Relaxed structures from a DFT study of a free-standing 1.97 nm diameter [110] nanowire of NiSi2 (Fm-3m); 89 atoms per repeat

They can include metastable forms, forms that only their symmetry keeps from distorting, and reference structures, such as a clean host or a free molecule. Many lattices were held, and may come from another functional.

A wire (30 Ni and 59 Si atoms), relaxed in PBEsol:
89
Lattice="3.8064 0 0 0 30.4 0 0 -15.2 26.3272" pbc="T F F"
Si 1.903 4.983 4.449
Si 0 8.241 4.431
Si 1.903 11.578 4.475
Ni 1.903 9.363 5.116
Ni 1.903 2.904 5.25
Ni 0 6.087 5.171
Ni 0 12.619 5.191
Si 0 10.453 5.832
Si 0 3.841 5.892
Si 1.903 7.178 5.853
Si 1.903 13.647 5.922
Si 1.903 2.763 7.45
Si 0 6.083 7.438
Si 1.903 9.373 7.404
Si 0 12.704 7.438
Ni 1.903 7.195 8.21
Ni 0 10.475 8.185
Ni 1.903 13.748 8.236
Ni 1.903 0.732 8.305
Ni 0 3.949 8.282
Si 0 1.655 8.959
Si 1.903 4.996 8.999
Si 0 8.283 8.964
Si 1.903 11.571 8.951
Si 0 14.767 9.028
Si 1.903 0.6 10.506
Si 1.903 7.179 10.518
Si 0 10.456 10.505
Si 1.903 13.786 10.534
Si 0 3.918 10.56
Ni 0 1.78 11.348
Ni 1.903 5.021 11.34
Ni 0 8.264 11.294
Ni 1.903 11.542 11.28
Ni 0 14.814 11.316
Ni 1.903 -1.426 11.375
Si 0 -0.509 12.043
Si 0 12.645 12.03
Si 1.903 2.806 12.097
Si 0 6.078 12.088
Si 1.903 9.354 12.057
Si 1.903 15.842 12.131
Si 1.903 -1.489 13.602
Si 0 1.695 13.642
Si 1.903 4.965 13.649
Si 0 8.245 13.62
Si 1.903 11.53 13.608
Si 0 14.857 13.623
Ni 0 12.602 14.349
Ni 0 -0.441 14.402
Ni 1.903 2.795 14.434
Ni 0 6.06 14.413
Ni 1.903 9.331 14.388
Ni 1.903 15.834 14.424
Si 1.903 13.698 15.149
Si 1.903 0.566 15.202
Si 0 3.869 15.208
Si 1.903 7.142 15.186
Si 0 10.429 15.164
Si 0 16.756 15.405
Si 0 -0.42 16.679
Si 0 6.045 16.743
Si 1.903 9.329 16.721
Si 0 12.596 16.696
Si 1.903 2.761 16.756
Si 1.903 15.885 16.801
Ni 1.903 13.596 17.403
Ni 1.903 0.599 17.507
Ni 0 3.865 17.534
Ni 1.903 7.137 17.509
Ni 0 10.385 17.484
Si 0 1.638 18.296
Si 1.903 4.952 18.313
Si 0 8.213 18.299
Si 1.903 11.505 18.251
Si 0 14.894 18.321
Si 1.903 0.734 19.809
Si 1.903 13.791 19.762
Si 0 3.904 19.884
Si 1.903 7.183 19.873
Si 0 10.452 19.852
Ni 1.903 11.532 20.507
Ni 0 1.757 20.551
Ni 1.903 5.004 20.604
Ni 0 8.263 20.581
Si 0 12.765 21.048
Si 1.903 2.788 21.278
Si 0 6.09 21.301
Si 1.903 9.374 21.278

A wire (30 Ni and 59 Si atoms), relaxed in r2SCAN:
89
Lattice="3.8064 0 0 0 30.4 0 0 -15.2 26.3272" pbc="T F F"
Si 0 8.247 4.438
Si 1.903 4.987 4.464
Si 1.903 11.582 4.483
Ni 1.903 9.364 5.127
Ni 1.903 2.908 5.25
Ni 0 6.095 5.185
Ni 0 12.607 5.203
Si 1.903 7.182 5.847
Si 0 10.445 5.827
Si 0 3.842 5.883
Si 1.903 13.633 5.92
Si 1.903 2.77 7.45
Si 0 6.088 7.441
Si 1.903 9.378 7.408
Si 0 12.709 7.444
Ni 1.903 7.203 8.217
Ni 0 10.473 8.191
Ni 1.903 13.737 8.242
Ni 1.903 0.746 8.318
Ni 0 3.96 8.281
Si 0 1.659 8.963
Si 1.903 5 8.996
Si 0 8.286 8.966
Si 1.903 11.565 8.953
Si 0 14.752 9.028
Si 1.903 0.606 10.515
Si 1.903 7.175 10.516
Si 0 10.452 10.505
Si 1.903 13.788 10.534
Si 0 3.913 10.555
Ni 1.903 5.02 11.338
Ni 0 8.26 11.299
Ni 1.903 11.533 11.285
Ni 0 14.798 11.316
Ni 1.903 -1.42 11.382
Ni 0 1.786 11.359
Si 0 -0.514 12.05
Si 0 12.64 12.036
Si 1.903 2.805 12.102
Si 0 6.076 12.085
Si 1.903 9.352 12.061
Si 1.903 15.837 12.129
Si 1.903 -1.472 13.603
Si 0 1.7 13.646
Si 1.903 4.961 13.644
Si 0 8.245 13.62
Si 1.903 11.531 13.609
Si 0 14.864 13.614
Ni 0 -0.424 14.406
Ni 1.903 2.803 14.437
Ni 0 6.061 14.406
Ni 1.903 9.33 14.388
Ni 0 12.599 14.351
Ni 1.903 15.819 14.42
Si 1.903 13.695 15.149
Si 1.903 0.563 15.209
Si 0 3.871 15.208
Si 1.903 7.144 15.183
Si 0 10.428 15.164
Si 0 16.763 15.396
Si 0 -0.409 16.684
Si 0 6.045 16.738
Si 1.903 9.33 16.722
Si 0 12.592 16.694
Si 1.903 2.768 16.758
Si 1.903 15.894 16.787
Ni 1.903 13.593 17.402
Ni 1.903 0.615 17.506
Ni 0 3.871 17.527
Ni 1.903 7.139 17.498
Ni 0 10.386 17.481
Si 1.903 11.503 18.249
Si 0 1.634 18.293
Si 1.903 4.952 18.304
Si 0 8.216 18.292
Si 0 14.86 18.296
Si 1.903 0.745 19.813
Si 1.903 13.78 19.775
Si 0 3.911 19.886
Si 1.903 7.183 19.874
Si 0 10.445 19.863
Ni 0 1.766 20.54
Ni 1.903 11.523 20.496
Ni 1.903 5.005 20.587
Ni 0 8.256 20.566
Si 0 12.759 21.058
Si 1.903 2.783 21.267
Si 0 6.083 21.284
Si 1.903 9.369 21.275
